Relaxed surfaces of N10Zr10O (P3)

Miller indices refer to the conventional cell with roughly a = 5.6 Å, c = 28.7 Å. A slab's termination, or an adsorbate's site, needn't be the most stable one. Unless it was free, the lattice is the bulk crystal's, which may come from another functional.

A (2-1-13) slab (120 N, 12 O and 120 Zr atoms), relaxed in r2SCAN with the first 135 atoms held:
252
Lattice="9.6605 0 0 4.8303 30.0889 0 0 0 29.3273" pbc="T T F"
Zr 3.22 14.552 11.708
Zr 6.44 14.556 11.709
Zr 9.661 14.551 11.708
N 6.439 21.491 11.775
N 9.656 21.488 11.785
N 12.887 21.489 11.782
N 4.831 12.99 12.222
N 8.049 12.99 12.223
N 11.271 12.989 12.225
Zr 4.814 19.919 12.285
Zr 8.066 19.919 12.283
Zr 11.272 19.911 12.311
N 1.61 7.265 12.502
N 4.83 7.264 12.502
N 8.05 7.28 12.506
N 3.234 4.607 12.588
N 1.552 1.811 12.692
N 6.34 4.566 12.731
Zr 8.05 27.955 12.685
Zr 4.83 28.102 12.727
N 9.747 4.559 12.755
Zr 3.221 11.486 12.754
Zr 6.442 11.485 12.758
Zr 9.658 11.485 12.756
N 3.22 18.374 12.814
N 6.44 18.396 12.821
N 9.661 18.375 12.814
N 4.998 1.758 12.874
Zr 9.717 25.335 12.867
Zr 12.83 25.338 12.858
N 7.941 1.73 12.971
Zr 6.435 25.311 12.951
N 1.61 9.974 13.286
N 4.83 9.976 13.287
N 8.05 9.976 13.287
Zr 4.824 16.856 13.346
Zr 8.056 16.855 13.346
Zr 11.271 16.858 13.336
Zr 11.271 30.086 13.301
N 4.819 23.709 13.384
N 8.062 23.709 13.384
N 11.271 23.704 13.403
Zr 3.22 0.9 13.563
Zr 3.217 8.36 13.782
Zr 6.438 8.357 13.791
Zr 9.666 8.359 13.786
Zr 4.795 5.539 13.933
Zr 8.072 5.546 13.91
N 3.216 15.324 13.869
N 6.441 15.326 13.863
N 9.664 15.324 13.87
Zr 6.44 22.191 13.919
Zr 9.661 22.267 13.941
Zr 12.881 22.265 13.941
O 6.602 29.099 13.893
O 9.505 29.102 13.883
Zr 9.661 2.484 14.021
Zr 1.624 5.528 13.969
Zr 6.44 2.846 14.126
N 4.78 26.427 14.089
N 8.15 26.404 14.17
O 12.875 29.024 14.153
N 11.222 26.38 14.254
Zr 4.83 13.776 14.386
Zr 8.05 13.777 14.387
Zr 11.271 13.781 14.388
N 4.826 20.712 14.464
N 8.056 20.713 14.461
N 11.269 20.715 14.454
N 3.218 12.215 14.902
N 6.441 12.214 14.904
N 9.662 12.215 14.901
Zr 3.236 19.144 14.962
Zr 6.441 19.136 14.99
Zr 9.644 19.143 14.964
N 3.22 6.504 15.185
N 6.44 6.49 15.181
N 9.661 6.489 15.18
N 8.065 3.832 15.267
N 6.382 1.035 15.371
N 1.51 3.79 15.41
N 4.916 3.783 15.434
Zr 4.828 10.71 15.435
Zr 8.052 10.711 15.432
Zr 11.272 10.709 15.437
Zr 12.881 27.18 15.363
Zr 9.661 27.326 15.406
N 4.83 17.599 15.493
N 8.05 17.599 15.493
N 11.271 17.62 15.499
Zr 4.887 24.56 15.545
Zr 8 24.563 15.536
N 0.168 0.983 15.553
N 3.111 0.954 15.65
Zr 11.265 24.536 15.63
N 3.22 9.201 15.965
N 6.44 9.198 15.965
N 9.661 9.201 15.965
Zr 3.226 16.08 16.025
Zr 6.441 16.083 16.015
Zr 9.654 16.08 16.025
Zr 6.44 29.31 15.98
N 6.44 22.928 16.081
N 9.649 22.933 16.063
N 12.892 22.933 16.063
Zr 8.05 0.125 16.241
Zr 1.608 7.582 16.47
Zr 4.836 7.583 16.464
Zr 8.047 7.584 16.461
N 4.834 14.549 16.549
N 8.046 14.549 16.547
N 11.271 14.551 16.542
Zr 3.242 4.77 16.588
Zr 6.454 4.753 16.648
Zr 9.625 4.763 16.612
Zr 11.271 21.416 16.598
Zr 4.83 21.492 16.62
Zr 8.05 21.489 16.619
O 4.674 28.327 16.562
O 11.433 28.324 16.572
Zr 4.83 1.708 16.7
Zr 1.61 2.071 16.805
N 12.98 25.629 16.848
N 9.61 25.652 16.768
O 8.044 28.249 16.832
N 6.392 25.604 16.933
Zr 3.22 13.001 17.066
Zr 6.44 13.005 17.067
Zr 9.661 13 17.065
N 3.226 19.938 17.139
N 6.439 19.94 17.132
N 9.656 19.937 17.142
N 4.831 11.44 17.58
N 8.049 11.439 17.581
N 11.271 11.439 17.583
Zr 12.879 26.63 7.69
Zr 9.694 26.698 7.736
Zr 6.46 26.877 7.872
N 11.271 25.131 8.005
N 4.85 25.169 7.977
N 8.045 25.197 8.002
Zr 6.444 23.749 8.641
Zr 9.666 23.747 8.66
Zr 12.88 23.725 8.662
N 4.712 27.802 8.718
N 8.212 27.88 8.81
N 11.249 27.878 8.847
N 4.839 22.187 9.061
N 8.051 22.196 9.062
N 11.269 22.17 9.056
Zr 6.441 20.699 9.734
Zr 9.657 20.696 9.725
Zr 12.888 20.692 9.724
Zr 12.939 28.613 10.045
N 4.831 19.117 10.062
N 8.052 19.116 10.062
N 11.27 19.133 10.075
Zr 9.644 28.767 10.113
N 9.882 2.22 10.242
N 6.487 2.649 10.162
N 1.5 5.483 10.247
Zr 4.89 26.016 10.233
Zr 8.016 26.045 10.229
N 4.889 5.374 10.276
Zr 11.268 26.02 10.252
N 3.047 2.321 10.404
Zr 1.643 0.819 10.719
Zr 3.224 17.651 10.75
N 6.449 24.425 10.696
N 9.657 24.427 10.684
N 12.886 24.423 10.68
Zr 9.656 17.65 10.751
Zr 6.441 17.657 10.754
Zr 7.98 1.683 10.917
Zr 4.855 3.209 11.106
Zr 1.534 3.564 11.144
N 4.832 16.065 11.104
N 8.049 16.064 11.101
N 11.271 16.067 11.096
O 11.486 29.845 11.15
Zr 3.25 6.167 11.198
O 14.327 29.666 11.228
Zr 11.271 22.924 11.272
Zr 4.837 22.974 11.282
Zr 8.046 22.973 11.284
Zr 6.3 6.167 11.392
Zr 9.789 6.304 11.441
N 9.629 27.163 11.421
N 12.979 27.13 11.473
O 8.165 29.692 11.482
N 6.397 27.11 11.599
Zr 4.823 18.327 17.552
Zr 8.058 18.331 17.552
Zr 11.27 18.317 17.556
N 1.606 5.727 17.887
N 4.837 5.733 17.881
N 8.056 5.697 17.913
Zr 7.987 26.469 17.942
N 1.546 0.228 18.003
N 3.224 3.104 18.018
Zr 4.766 26.777 17.988
Zr 3.22 9.987 18.086
Zr 6.443 9.978 18.094
Zr 9.659 9.982 18.093
N 6.319 2.993 18.157
N 9.772 2.959 18.206
N 3.223 16.852 18.24
N 6.442 16.851 18.228
N 9.657 16.851 18.238
N 7.834 0.145 18.353
N 4.943 0.214 18.369
Zr 11.233 28.388 18.535
Zr 4.826 15.273 18.608
Zr 8.052 15.275 18.607
Zr 11.274 15.281 18.602
N 1.61 8.473 18.658
N 4.832 8.476 18.657
N 8.052 8.464 18.65
Zr 7.995 29.383 18.863
O 6.55 27.527 19.016
Zr 3.226 6.893 19.129
Zr 6.454 6.861 19.12
Zr 9.652 6.874 19.123
O 12.855 27.435 19.142
Zr 9.51 1.099 19.19
O 9.39 27.702 19.163
Zr 4.742 4.144 19.326
Zr 1.673 4.151 19.33
N 3.22 13.813 19.285
N 6.445 13.815 19.279
N 9.656 13.811 19.275
Zr 6.453 1.388 19.395
Zr 8.115 3.98 19.504
Zr 4.832 12.227 19.63
Zr 8.049 12.218 19.635
Zr 11.273 12.231 19.63
N 3.221 10.747 20.303
N 6.44 10.759 20.32
N 9.666 10.758 20.315
N 8.128 2.053 20.381
N 3.22 5.039 20.627
N 6.442 5.054 20.588
N 9.681 5.052 20.607
Zr 1.608 9.206 20.695
Zr 4.838 9.208 20.692
Zr 8.051 9.206 20.688
N 3.225 7.781 21.332
N 6.44 7.775 21.348
N 9.666 7.781 21.345
Zr 1.612 6.23 21.629
Zr 4.842 6.232 21.627
Zr 8.051 6.25 21.638

A (11-24) slab (120 N, 12 O and 120 Zr atoms), relaxed in r2SCAN with the first 122 atoms held:
252
Lattice="9.6605 0 0 0 30.9803 0 0 0 28.4388" pbc="T T F"
Zr 1.61 16.648 11.707
Zr 4.83 16.643 11.708
Zr 8.05 16.644 11.708
N 3.319 29.576 11.697
Zr 3.221 13.832 11.794
Zr 6.442 13.833 11.799
Zr 9.658 13.833 11.797
N 6.392 29.608 11.779
Zr 1.608 10.965 11.912
Zr 4.836 10.963 11.907
Zr 8.047 10.962 11.904
Zr 4.83 0.078 12.123
Zr 8.05 30.916 12.178
O 6.602 1.578 12.448
O 9.505 1.574 12.438
N 1.552 4.084 12.398
N 4.998 4.153 12.575
O 3.214 1.676 12.7
N 7.941 4.189 12.669
N 3.231 26.955 12.703
N 6.44 26.962 12.721
N 9.649 26.955 12.703
N 1.608 24.216 12.765
N 4.826 24.219 12.775
N 8.056 24.218 12.772
Zr 6.44 5.777 12.913
N 0 21.36 12.877
N 3.22 21.36 12.877
N 6.44 21.381 12.869
Zr 0 5.425 13.049
N 1.611 18.564 12.955
N 4.834 18.567 12.962
N 8.046 18.566 12.96
N 1.61 12.95 13.134
N 4.83 12.952 13.133
N 8.05 12.953 13.133
N 0.001 15.712 13.062
N 3.218 15.712 13.064
N 6.441 15.713 13.066
N 8.065 7.252 13.225
N 1.51 7.306 13.364
N 4.916 7.314 13.387
Zr 3.22 3.887 13.642
Zr 3.242 8.799 13.709
Zr 9.625 8.807 13.731
Zr 6.454 8.821 13.766
Zr 0.056 28.941 13.909
Zr 3.169 28.938 13.9
Zr 6.44 3.009 13.981
Zr 1.61 26.071 14.048
Zr 4.83 26.145 14.02
Zr 8.05 26.143 14.02
Zr 6.435 28.973 13.991
N 1.61 10.32 14.149
N 4.83 10.319 14.149
N 8.05 10.334 14.143
Zr 3.236 23.272 14.121
Zr 6.441 23.283 14.148
Zr 9.644 23.273 14.123
Zr 1.611 20.469 14.21
Zr 4.824 20.473 14.219
Zr 8.056 20.473 14.22
N 4.78 30.55 14.221
Zr 0 17.647 14.31
Zr 3.22 17.648 14.31
Zr 6.44 17.652 14.308
N 8.15 30.58 14.299
Zr 1.611 14.838 14.4
Zr 4.828 14.837 14.398
Zr 8.052 14.836 14.396
N 1.562 30.612 14.381
Zr 0.005 11.967 14.509
Zr 3.217 11.966 14.505
Zr 6.438 11.969 14.514
Zr 0 1.082 14.725
Zr 3.22 0.94 14.78
O 1.772 2.582 15.05
O 4.674 2.579 15.04
N 6.382 5.089 15
N 0.168 5.157 15.177
O 8.044 2.68 15.301
N 3.111 5.193 15.271
N 1.61 27.967 15.323
N 4.819 27.96 15.305
N 8.062 27.96 15.305
N 3.226 25.222 15.373
N 6.439 25.22 15.367
N 9.656 25.223 15.376
Zr 1.61 6.781 15.515
N 1.61 22.385 15.471
N 4.83 22.364 15.479
N 8.05 22.364 15.479
N 0.003 19.571 15.563
N 3.216 19.57 15.562
N 6.441 19.568 15.557
Zr 4.83 6.429 15.651
N 0 13.956 15.734
N 3.22 13.957 15.734
N 6.44 13.954 15.735
N 1.611 16.717 15.667
N 4.831 16.716 15.664
N 8.049 16.716 15.665
N 3.234 8.256 15.827
N 0.086 8.318 15.988
N 6.34 8.31 15.966
Zr 8.05 4.891 16.244
Zr 4.795 9.812 16.333
Zr 8.072 9.803 16.31
Zr 1.624 9.825 16.368
Zr 4.887 29.945 16.51
Zr 8 29.942 16.501
Zr 1.61 4.014 16.583
Zr 0 27.149 16.621
Zr 3.22 27.147 16.622
Zr 6.44 27.076 16.65
Zr 1.605 29.977 16.592
N 3.22 11.338 16.745
Zr 1.611 24.287 16.749
Zr 4.814 24.277 16.724
Zr 8.066 24.277 16.722
N 0 11.323 16.751
N 6.44 11.324 16.75
N 3.232 25.203 7.725
N 9.64 25.21 7.722
N 1.608 22.123 7.831
N 6.435 25.334 7.758
Zr 1.603 24.151 8.448
Zr 4.863 24.318 8.591
Zr 8.01 24.321 8.592
Zr 6.429 27.165 8.842
Zr 0.023 26.944 8.855
Zr 3.176 26.935 8.853
Zr 0.078 21.394 8.995
Zr 3.139 21.395 8.993
Zr 6.439 21.335 9.106
N 4.684 28.48 9.059
N 8.178 28.503 9.079
N 1.578 28.588 9.118
Zr 6.321 1.28 9.273
Zr 3.232 29.951 9.641
Zr 9.631 29.993 9.629
O 1.624 0.404 9.765
N 6.455 3.104 9.858
O 4.628 0.548 9.987
O 8.096 0.69 10.041
N 0.329 3.196 10.092
N 0.005 23.194 10.119
N 3.212 23.194 10.12
N 6.439 23.211 10.114
N 1.604 25.929 10.092
N 4.822 25.945 10.08
N 8.051 25.947 10.082
N 3.167 3.382 10.21
N 1.609 20.402 10.234
N 4.836 20.386 10.212
N 8.044 20.386 10.212
Zr 1.625 4.835 10.407
Zr 4.856 4.439 10.53
N 3.224 6.405 10.55
N 1.609 14.796 10.846
N 4.831 14.797 10.846
N 8.05 14.798 10.845
N 0.107 6.359 10.94
N 6.314 6.373 10.882
Zr 1.791 2.018 11.069
Zr 8.303 2.897 11.099
Zr 8.083 7.736 11.159
Zr 4.773 7.762 11.196
Zr 1.632 7.807 11.297
Zr 6.437 25.035 11.397
Zr 0.014 25.098 11.39
Zr 3.205 25.098 11.392
Zr 4.893 27.941 11.356
Zr 7.977 27.927 11.35
Zr 1.606 27.957 11.405
N 9.648 9.343 11.468
N 3.219 9.392 11.493
N 6.44 9.361 11.483
Zr 4.849 22.302 11.536
Zr 8.03 22.3 11.537
Zr 3.241 19.536 11.551
Zr 6.44 19.519 11.571
Zr 9.639 19.535 11.553
Zr 1.609 22.306 11.561
N 9.606 29.53 11.642
N 9.534 0.512 16.767
Zr 0.01 21.434 16.795
Zr 3.211 21.432 16.795
Zr 6.44 21.427 16.789
N 3.429 0.585 16.865
Zr 1.611 18.652 16.946
Zr 0.001 15.866 17.033
Zr 3.222 15.868 17.032
Zr 6.44 15.869 17.034
Zr 4.82 18.643 16.955
Zr 8.061 18.643 16.955
N 6.418 0.562 17.109
Zr 4.902 2.109 17.1
Zr 1.614 12.976 17.07
Zr 4.831 12.984 17.066
Zr 8.053 12.993 17.057
Zr 8.041 1.973 17.266
O 9.456 3.56 17.407
O 6.566 3.387 17.476
N 4.784 26.195 17.587
N 8.094 26.2 17.585
N 1.632 6.069 17.691
N 4.944 6.334 17.732
N 8.082 6.407 17.731
O 3.302 3.64 17.867
Zr 0.035 7.636 18.016
Zr 6.481 7.71 18.004
N 6.44 23.304 17.982
N 0.017 23.368 18.018
N 3.204 23.366 18.016
N 1.611 20.572 18.22
N 4.831 20.571 18.213
N 8.05 20.57 18.214
N 1.613 14.965 18.348
N 4.832 14.966 18.349
N 8.054 14.97 18.347
N 0.004 17.723 18.308
N 3.217 17.718 18.31
N 6.442 17.725 18.302
N 8.076 9.298 18.531
N 1.508 9.421 18.522
N 4.953 9.452 18.518
Zr 3.366 5.543 18.555
Zr 3.235 10.801 18.841
Zr 6.449 10.913 18.843
Zr 0.004 10.903 18.855
N 1.626 12.336 19.409
N 4.829 12.336 19.4
N 8.06 12.369 19.437
Zr 1.61 22.395 19.416
Zr 4.828 22.4 19.406
Zr 8.053 22.401 19.404
Zr 3.224 13.946 19.58
Zr 0.003 13.978 19.589
Zr 6.448 13.982 19.585
Zr 3.224 19.73 19.566
Zr 6.441 19.732 19.565
Zr 9.658 19.731 19.568
Zr 1.618 16.702 19.809
Zr 4.827 16.702 19.813
Zr 8.055 16.714 19.813
N 3.226 21.602 20.435
N 6.441 21.615 20.427
N 9.655 21.602 20.435
N 0.003 15.736 20.674
N 3.222 15.713 20.668
N 6.444 15.74 20.674

A (01-14) slab (90 N, 9 O and 90 Zr atoms), relaxed in r2SCAN with the first 70 atoms held:
189
Lattice="5.5775 0 0 0 34.7656 0 0 0 27.6909" pbc="T T F"
Zr 0.929 6.784 11.603
N 3.712 21.284 11.602
Zr 1.892 3.666 11.74
N 2.789 18.14 11.765
N 1.862 15.051 11.889
N 0.931 11.913 12.053
Zr 3.683 26.423 12.099
N 0 8.858 12.16
Zr 2.789 23.298 12.19
N 2.789 5.616 12.39
Zr 1.878 20.145 12.36
N 3.76 2.675 12.54
Zr 0.933 17.046 12.489
Zr 0 13.936 12.639
N 4.734 28.471 12.664
O 3.621 31.514 12.695
N 4.778 34.342 12.686
Zr 4.65 10.834 12.774
N 1.853 25.21 12.836
Zr 3.714 7.683 12.949
N 0.934 22.18 12.943
Zr 2.789 33.755 12.947
Zr 4.644 4.589 13.12
N 0 19.053 13.091
Zr 0 1.568 13.159
N 4.649 15.95 13.234
Zr 0 30.361 13.279
N 3.717 12.808 13.391
Zr 0.991 27.293 13.4
N 2.789 9.75 13.5
Zr 0 24.191 13.53
N 0.995 3.466 13.724
N 0 6.524 13.72
Zr 4.64 21.049 13.714
Zr 3.711 17.944 13.832
O 1.113 32.326 13.909
N 1.699 0.442 13.982
Zr 2.789 14.832 13.976
N 1.774 29.367 14.004
Zr 1.859 11.731 14.115
N 4.661 26.11 14.184
Zr 0.935 8.578 14.287
N 3.72 23.069 14.273
Zr 1.83 5.452 14.411
N 2.789 19.929 14.442
N 1.855 16.842 14.568
Zr 2.789 2.15 14.707
N 0.929 13.704 14.732
Zr 3.692 28.153 14.687
Zr 2.789 31.129 14.702
N 0 10.647 14.837
Zr 0 33.868 14.808
Zr 2.789 25.022 14.911
Zr 1.849 21.926 15.025
N 4.677 1.212 15.133
N 3.611 4.401 15.122
N 2.789 7.407 15.067
O 3.632 33.127 15.108
Zr 0.933 18.843 15.176
N 4.647 30.179 15.218
Zr 0 15.73 15.313
Zr 4.646 12.624 15.451
N 1.853 27.011 15.531
Zr 3.718 9.468 15.619
N 0.924 23.968 15.618
Zr 4.681 6.351 15.756
N 0 20.824 15.781
N 4.651 17.735 15.905
N 3.72 14.598 16.069
Zr 0.894 29.108 16.114
N 1.652 21.835 7.663
Zr 5.079 1.087 7.793
N 5.36 15.515 7.928
N 3.491 9.292 8.205
Zr 0.95 23.682 8.231
Zr 0.044 20.654 8.295
N 0.212 2.927 8.379
Zr 4.672 17.381 8.43
N 0.981 0.05 8.59
Zr 3.77 14.374 8.579
Zr 2.812 11.167 8.725
N 1.997 25.714 8.689
Zr 1.898 8.159 8.841
N 4.684 22.593 8.806
N 2.022 31.72 8.821
N 3.742 19.441 8.925
O 0.995 28.964 8.885
Zr 0.955 4.939 9.036
N 2.83 16.345 9.097
Zr 2.704 33.641 9.11
N 1.87 13.217 9.188
Zr 0.256 31 9.181
Zr 1.904 1.938 9.314
Zr 2.63 27.622 9.317
N 3.89 0.84 9.442
N 0.974 10.094 9.392
Zr 2.85 21.459 9.37
N 0.017 7.013 9.475
Zr 3.722 24.631 9.501
N 2.794 3.939 9.662
Zr 0.974 15.196 9.671
Zr 1.953 18.359 9.687
O 3.94 29.619 9.819
Zr 4.686 8.958 9.932
N 4.507 32.526 9.895
Zr 0.096 12.126 9.974
N 4.534 26.658 9.976
N 0.953 20.376 10.228
N 1.871 23.382 10.155
Zr 3.739 5.881 10.312
Zr 4.62 2.873 10.356
N 0.011 17.234 10.362
N 4.678 14.15 10.519
N 3.713 10.994 10.665
Zr 0.879 25.456 10.699
Zr 5.534 28.389 10.653
Zr 2.95 31.177 10.721
Zr 5.547 34.283 10.68
N 2.804 7.957 10.771
Zr 0.006 22.329 10.902
N 0.017 4.752 11.048
Zr 4.651 19.251 11.043
N 0.839 1.727 11.107
O 0.862 30.539 11.128
N 1.951 33.489 11.05
Zr 3.731 16.144 11.187
N 1.839 27.477 11.216
Zr 2.799 13.048 11.315
Zr 1.859 9.904 11.484
N 4.646 24.324 11.542
N 2.774 11.549 16.125
Zr 0.003 26.006 16.184
Zr 4.646 22.816 16.351
N 0.017 8.322 16.477
Zr 3.707 19.741 16.486
N 0.965 5.351 16.559
Zr 2.786 16.621 16.623
N 1.953 2.174 16.658
N 1.929 31.113 16.676
O 0.796 34.058 16.715
Zr 1.85 13.524 16.77
N 4.636 27.885 16.89
Zr 5.47 1.678 17.017
Zr 0.946 10.375 16.973
N 3.731 24.861 16.999
N 2.758 21.728 17.147
Zr 2.857 4.311 17.208
Zr 1.908 7.335 17.319
N 1.851 18.639 17.303
N 0.911 15.499 17.44
Zr 3.797 29.949 17.362
Zr 2.862 32.977 17.371
N 5.555 12.499 17.498
N 3.767 6.18 17.744
N 2.858 9.237 17.717
Zr 1.759 23.734 17.702
Zr 2.756 26.931 17.706
O 3.85 0.143 17.999
N 4.412 3.112 18.021
Zr 5.48 17.521 17.981
Zr 0.886 20.676 17.996
N 4.606 31.913 18.088
Zr 3.701 11.25 18.165
N 1.868 28.818 18.25
Zr 4.582 14.422 18.295
N 0.882 25.743 18.26
Zr 0.159 4.936 18.507
Zr 4.782 8.241 18.465
N 5.567 22.654 18.485
Zr 0.915 30.821 18.544
Zr 2.552 1.842 18.608
N 4.61 19.52 18.578
Zr 0.051 33.739 18.593
N 3.694 16.435 18.744
O 0.781 0.909 18.907
N 1.758 3.746 18.947
N 2.748 13.295 18.861
Zr 4.612 24.693 18.939
Zr 5.537 27.685 18.851
N 0.705 6.91 18.975
N 5.412 10.239 19.014
Zr 3.67 21.494 19.091
N 1.711 32.703 19.067
Zr 2.765 18.493 19.235
Zr 0.894 12.188 19.431
Zr 1.808 15.218 19.374
N 3.951 26.557 19.471
N 2.074 20.358 19.741
N 0.196 14.043 20

A (01-13) slab (90 N, 9 O and 90 Zr atoms), relaxed in r2SCAN with the first 68 atoms held:
189
Lattice="5.5775 0 0 -2.7888 32.3315 0 0 0 28.1309" pbc="T T F"
N 2.789 12.535 11.82
N 1.853 30.477 11.818
Zr -1.866 23.144 11.904
N 0 15.779 11.995
N 1.946 1.403 12.052
Zr -0.938 26.24 12.172
N 0.929 18.825 12.271
Zr -0.897 11.401 12.373
Zr 0 29.38 12.38
O 0.833 4.418 12.462
N 1.855 21.959 12.498
Zr 3.78 0.142 12.636
Zr 3.718 14.512 12.624
N 1.99 7.225 12.804
Zr -0.932 17.664 12.849
N 2.789 25.038 12.756
Zr 2.789 3.202 12.897
Zr 0 6.611 12.989
N 0.971 10.318 13.044
N -1.858 28.174 12.978
Zr 0 20.763 13.098
N 0 13.255 13.26
Zr 0.933 23.869 13.349
N -0.917 31.203 13.267
N 2.789 16.501 13.434
N 4.563 2.126 13.494
Zr 2.789 9.143 13.521
Zr 1.849 26.947 13.583
N 3.72 19.545 13.708
O 3.902 5.073 13.767
Zr 1.855 12.145 13.857
N -0.927 22.679 13.935
Zr 2.789 30.033 13.854
Zr 0.903 0.836 14.02
Zr 0.925 15.237 14.071
N 4.488 7.924 14.197
N 0 25.759 14.195
N 3.784 10.956 14.317
Zr 1.861 18.386 14.289
Zr 0 3.788 14.405
N 0.924 28.899 14.424
Zr 2.789 21.48 14.54
N 2.789 13.991 14.692
N 1.853 31.93 14.716
N 1.858 2.78 14.799
Zr -1.855 24.585 14.778
Zr 2.789 6.492 14.85
N 0 17.22 14.875
Zr -0.911 27.675 15.035
O 0.843 5.719 15.056
Zr 0 9.528 15.129
N 0.928 20.267 15.147
Zr -0.958 12.841 15.245
Zr 0 30.825 15.258
N 1.889 8.544 15.435
N 1.861 23.404 15.381
Zr 3.723 15.958 15.51
Zr 3.683 1.606 15.555
N 2.789 26.501 15.625
Zr -0.93 19.109 15.732
N 0.822 11.71 15.82
N -1.855 29.622 15.866
Zr 0 22.202 15.979
N 1.853 0.31 16.136
N 0 14.699 16.138
Zr 0.923 25.309 16.222
N 2.789 17.944 16.313
N 4.734 3.568 16.37
N 0.302 10.556 7.635
N -1.211 28.442 7.697
Zr 1.704 24.062 7.993
N 2.031 31.618 7.951
Zr 2.017 9.477 8.126
N 3.481 16.673 8.143
Zr 2.799 27.215 8.157
O 3.778 2.38 8.402
Zr 0.965 12.383 8.437
N -1.092 19.798 8.408
Zr -1.984 30.296 8.418
N 0.021 22.982 8.544
Zr 1.879 15.519 8.617
N 0.93 25.927 8.649
Zr 5.425 1.036 8.677
N 4.797 5.111 8.658
N 3.713 8.209 8.815
Zr 2.903 18.555 8.801
N 2.81 11.198 8.928
Zr 3.032 4.352 8.958
Zr -1.696 21.661 8.998
N 1.864 28.972 9.014
N -0.004 14.307 9.109
N -1.024 32.248 9.184
Zr -0.193 6.994 9.271
Zr -0.853 10.052 9.349
Zr -0.93 24.774 9.295
Zr -0.018 27.855 9.335
O 1.18 2.912 9.405
N 0.951 17.328 9.434
N 1.9 20.449 9.657
Zr 0.91 30.955 9.714
N 1.696 5.779 9.829
N 1.052 8.835 9.847
Zr 3.721 13.089 9.811
Zr -0.917 16.147 9.816
N 2.762 23.565 9.833
Zr 2.749 1.55 10.063
Zr 0.063 19.297 10.084
N -1.896 26.734 10.073
N 0.005 11.844 10.369
Zr 0.982 22.347 10.449
N -0.94 29.72 10.369
N 4.624 0.584 10.535
Zr 0.16 4.333 10.473
N 2.78 15.065 10.527
N 3.726 18.114 10.748
Zr 1.859 25.484 10.733
O 3.651 3.651 10.816
Zr 2.697 7.472 10.762
Zr 1.849 10.726 10.983
N -0.909 21.209 11.003
Zr 2.793 28.606 10.995
N 4.695 6.552 11.11
Zr 0.934 13.802 11.218
N -0.009 24.322 11.301
Zr -1.893 31.739 11.256
N 3.609 9.596 11.525
Zr 1.85 16.909 11.458
N 0.91 27.432 11.54
Zr 2.811 20.044 11.691
Zr 1.897 28.394 16.55
N 3.722 21.008 16.615
Zr 1.869 13.624 16.663
Zr 2.78 31.566 16.694
O 3.596 6.419 16.773
N -0.924 24.114 16.823
Zr 0.977 2.299 16.933
Zr 0.932 16.698 16.916
N 4.773 9.314 17.077
Zr 1.852 19.83 17.143
N 0.011 27.253 17.088
Zr 0.05 5.36 17.176
Zr 2.699 8.741 17.365
N 3.765 12.478 17.359
Zr 2.783 22.94 17.387
N 0.926 30.314 17.366
N 4.64 1.029 17.619
N 2.775 15.45 17.627
Zr -1.863 26.051 17.651
N 1.775 4.254 17.826
N -0.001 18.712 17.761
Zr 0.098 11.39 17.86
Zr -0.991 29.194 17.951
O 1.166 7.179 18.144
N 0.921 21.724 18.068
Zr 3.69 2.975 18.298
Zr -0.931 14.398 18.327
Zr 3.721 17.442 18.317
N 1.899 24.823 18.276
Zr -0.043 32.286 18.34
N 1.672 10.098 18.52
N 0.963 13.221 18.644
N 2.792 27.973 18.575
Zr 2.895 5.906 18.74
N -1.908 31.117 18.712
Zr -0.958 20.566 18.79
Zr -0.055 23.715 18.872
N 4.695 4.85 19.042
Zr -0.179 8.765 18.961
N 0.013 16.237 19.047
N 1.825 1.8 19.077
Zr 0.898 26.741 19.099
O 3.645 7.777 19.17
Zr 2.993 11.801 19.226
N 2.771 19.387 19.181
Zr 1.659 29.876 19.42
Zr -0.035 0.571 19.517
N 4.6 10.612 19.542
Zr 1.89 14.947 19.529
N -1.882 22.521 19.471
Zr 0.776 3.652 19.709
Zr 0.963 18.205 19.661
N -0.964 25.594 19.745
N -0.02 28.562 19.861
N 3.47 13.744 19.952
Zr 1.819 21.209 19.955
N 1.128 31.751 20.025
Zr 2.86 24.377 20.165
N 0.225 20.002 20.441
Zr -1.724 27.492 20.393
